Relaxed structures: Cmcm ScSi(001) on Pnma TiSi(001)

5 cells of ScSi(001) on 4 of TiSi(001), with [3-10] along [1-10]; the film is strained by +0.0% and −4.2% in the plane and +2.0% along its normal. The learned potential PET-MAD placed the film on the substrate, for up to three pairs of terminations. DFT then relaxed up to 6 Å on each side of the interface, with the rest of the substrate held and the rest of the film rigid, and the same atoms of each slab alone.

The interface (35 Sc, 75 Si and 40 Ti atoms), relaxed in r2SCAN+rVV10:
150
Lattice="3.6269 6.4998 0 -10.8808 6.4998 0 0 0 38.4" pbc="T T F"
Si -8.162 6.716 7.125
Si -4.535 6.716 7.125
Si -0.908 6.716 7.125
Si 2.719 6.716 7.125
Ti -2.723 1.908 7.223
Ti 0.904 1.908 7.223
Ti -6.35 8.408 7.223
Ti -2.723 8.408 7.223
Si -4.536 3.554 8.049
Si -0.909 3.554 8.049
Si -8.163 10.054 8.049
Si -4.536 10.054 8.049
Ti -6.349 5.382 8.284
Ti -2.722 5.382 8.284
Ti 0.905 5.382 8.284
Ti -6.349 11.882 8.284
Ti -0.908 1.163 9.572
Si -2.721 2.981 9.607
Si 0.906 2.981 9.607
Ti -8.162 7.663 9.572
Ti -4.535 7.663 9.572
Ti -0.908 7.663 9.572
Si -6.348 9.481 9.607
Si -2.721 9.481 9.607
Ti -4.534 4.403 10.732
Ti -0.907 4.403 10.732
Si -9.975 6.214 10.683
Si -6.348 6.213 10.683
Si -2.721 6.213 10.683
Si 0.906 6.213 10.683
Ti -8.161 10.903 10.732
Ti -4.534 10.903 10.732
Ti -2.72 2.107 12.02
Ti 0.907 2.107 12.02
Ti -6.347 8.607 12.02
Ti -2.72 8.607 12.02
Si -8.161 6.786 12.103
Si -4.534 6.786 12.103
Si -0.907 6.786 12.103
Si 2.72 6.786 12.103
Si -4.534 3.536 13.152
Si -0.907 3.536 13.152
Ti 0.91 5.35 13.212
Si -8.161 10.036 13.152
Si -4.534 10.036 13.152
Ti -6.345 11.838 13.227
Ti -6.351 5.362 13.267
Ti -2.721 5.379 13.258
Ti -0.876 1.149 14.482
Ti -0.902 7.678 14.517
Si -2.703 2.99 14.56
Si 0.914 2.961 14.575
Ti -8.159 7.611 14.55
Ti -4.554 7.628 14.563
Si -6.358 9.43 14.64
Si -2.716 9.461 14.615
Ti -0.879 4.51 15.602
Si -9.959 6.171 15.632
Si 0.915 6.279 15.59
Ti -4.485 4.418 15.741
Si -6.355 6.164 15.744
Si -2.695 6.29 15.721
Ti -4.531 10.843 15.74
Ti -8.178 10.911 15.691
Ti -2.564 2.164 16.906
Ti 0.892 2.052 16.951
Si 2.732 6.802 17.05
Ti -2.742 8.658 17.043
Ti -6.472 8.498 17.144
Si -8.206 6.618 17.25
Si -4.53 6.771 17.214
Si -0.837 6.973 17.203
Si -0.81 3.6 17.865
Ti 0.95 5.359 18.034
Si -4.286 3.447 18.091
Si -8.315 9.939 18.117
Ti -6.556 11.697 18.087
Si -4.696 9.918 18.178
Ti -6.206 5.035 18.289
Ti -2.533 5.422 18.279
Sc -4.875 7.435 19.903
Si -0.187 0.536 19.964
Sc -1.372 8.333 20.045
Si -7.304 8.734 20.028
Si -4.096 4.705 20.148
Sc -8.443 6.133 20.14
Si -0.357 5.748 20.152
Sc -1.408 3.143 20.31
Si -3.784 10.013 20.279
Sc 2.278 4.57 20.511
Si -3.454 3.171 22.001
Sc -2.355 5.853 21.967
Sc 1.304 7.134 21.984
Si -6.885 7.213 22.002
Si -3.305 8.419 22.006
Sc -9.52 8.478 22.01
Si -6.905 12.406 22.038
Si 0.196 4.479 22.103
Sc -5.929 4.676 22.068
Sc -5.879 9.86 22.065
Si -0.275 0.805 23.899
Sc -1.376 3.293 23.896
Sc 2.308 4.642 23.895
Si -3.916 4.681 23.903
Sc -8.537 5.949 23.896
Si -0.312 5.979 23.917
Sc -4.934 7.229 23.894
Sc -1.328 8.502 23.915
Si -7.509 8.606 23.875
Si -3.873 9.88 23.901
Si -3.34 3.218 25.769
Si 0.287 4.518 25.769
Sc -5.925 4.586 25.769
Sc -2.299 5.886 25.769
Si -6.967 7.118 25.769
Sc 1.328 7.186 25.769
Si -3.34 8.418 25.769
Sc -9.552 8.486 25.769
Sc -5.926 9.786 25.769
Si -6.967 12.318 25.769
Si -0.264 0.756 27.609
Sc -1.307 3.28 27.609
Sc 2.32 4.58 27.609
Si -3.891 4.656 27.609
Sc -8.561 5.88 27.609
Si -0.264 5.956 27.609
Sc -4.934 7.18 27.609
Sc -1.307 8.48 27.609
Si -7.518 8.556 27.609
Si -3.891 9.855 27.609
Si -3.34 3.214 29.475
Si 0.287 4.514 29.475
Sc -5.918 4.572 29.493
Sc -2.291 5.872 29.493
Si -6.967 7.114 29.475
Sc 1.336 7.172 29.493
Si -3.34 8.414 29.475
Sc -9.545 8.472 29.493
Sc -5.918 9.772 29.493
Si -6.967 12.314 29.475
Sc -1.317 3.303 31.298
Sc 2.31 4.603 31.298
Sc -8.57 5.903 31.298
Sc -4.944 7.203 31.298
Sc -1.317 8.503 31.298
Si -0.197 0.608 31.395
Si -3.824 4.508 31.395
Si -0.197 5.808 31.395
Si -7.451 8.408 31.395
Si -3.824 9.708 31.395

The strained slab of Cmcm ScSi(001) alone (35 Sc and 35 Si atoms), relaxed in r2SCAN+rVV10:
70
Lattice="3.6269 6.4998 0 -10.8808 6.4998 0 0 0 25.6" pbc="T T F"
Si -0.176 0.643 7.123
Si -3.803 4.543 7.123
Si -0.176 5.843 7.123
Si -7.43 8.443 7.123
Si -3.803 9.743 7.123
Sc -1.309 3.332 7.225
Sc 2.318 4.632 7.225
Sc -8.563 5.932 7.225
Sc -4.936 7.232 7.225
Sc -1.309 8.532 7.225
Si -3.334 3.254 9.043
Sc -5.899 4.588 9.04
Si 0.293 4.554 9.043
Sc -2.272 5.888 9.04
Si -6.961 7.154 9.043
Sc 1.355 7.188 9.04
Sc -9.526 8.488 9.04
Si -3.334 8.454 9.043
Sc -5.899 9.788 9.04
Si -6.961 12.353 9.043
Si -0.258 0.808 10.936
Sc -1.298 3.328 10.928
Sc 2.329 4.628 10.928
Si -3.885 4.708 10.936
Sc -8.552 5.928 10.928
Si -0.258 6.008 10.936
Sc -4.925 7.228 10.928
Sc -1.298 8.528 10.928
Si -7.512 8.608 10.936
Si -3.885 9.908 10.936
Si -3.325 3.238 12.802
Si 0.302 4.538 12.802
Sc -5.91 4.607 12.802
Sc -2.283 5.906 12.802
Si -6.952 7.138 12.802
Sc 1.344 7.206 12.802
Si -3.325 8.438 12.802
Sc -9.537 8.507 12.802
Sc -5.91 9.806 12.802
Si -6.952 12.338 12.802
Si -0.249 0.776 14.642
Sc -1.292 3.3 14.642
Sc 2.335 4.6 14.642
Si -3.876 4.676 14.642
Sc -8.545 5.9 14.642
Si -0.249 5.976 14.642
Sc -4.918 7.2 14.642
Sc -1.292 8.5 14.642
Si -7.503 8.576 14.642
Si -3.876 9.876 14.642
Si -3.325 3.235 16.508
Si 0.302 4.535 16.508
Sc -5.903 4.592 16.526
Sc -2.276 5.892 16.526
Si -6.952 7.134 16.508
Sc 1.351 7.192 16.526
Si -3.325 8.434 16.508
Sc -9.53 8.492 16.526
Sc -5.903 9.792 16.526
Si -6.952 12.334 16.508
Sc -1.301 3.324 18.331
Sc 2.326 4.624 18.331
Sc -8.555 5.924 18.331
Sc -4.928 7.224 18.331
Sc -1.301 8.524 18.331
Si -0.182 0.629 18.428
Si -3.809 4.529 18.428
Si -0.182 5.828 18.428
Si -7.436 8.428 18.428
Si -3.809 9.728 18.428
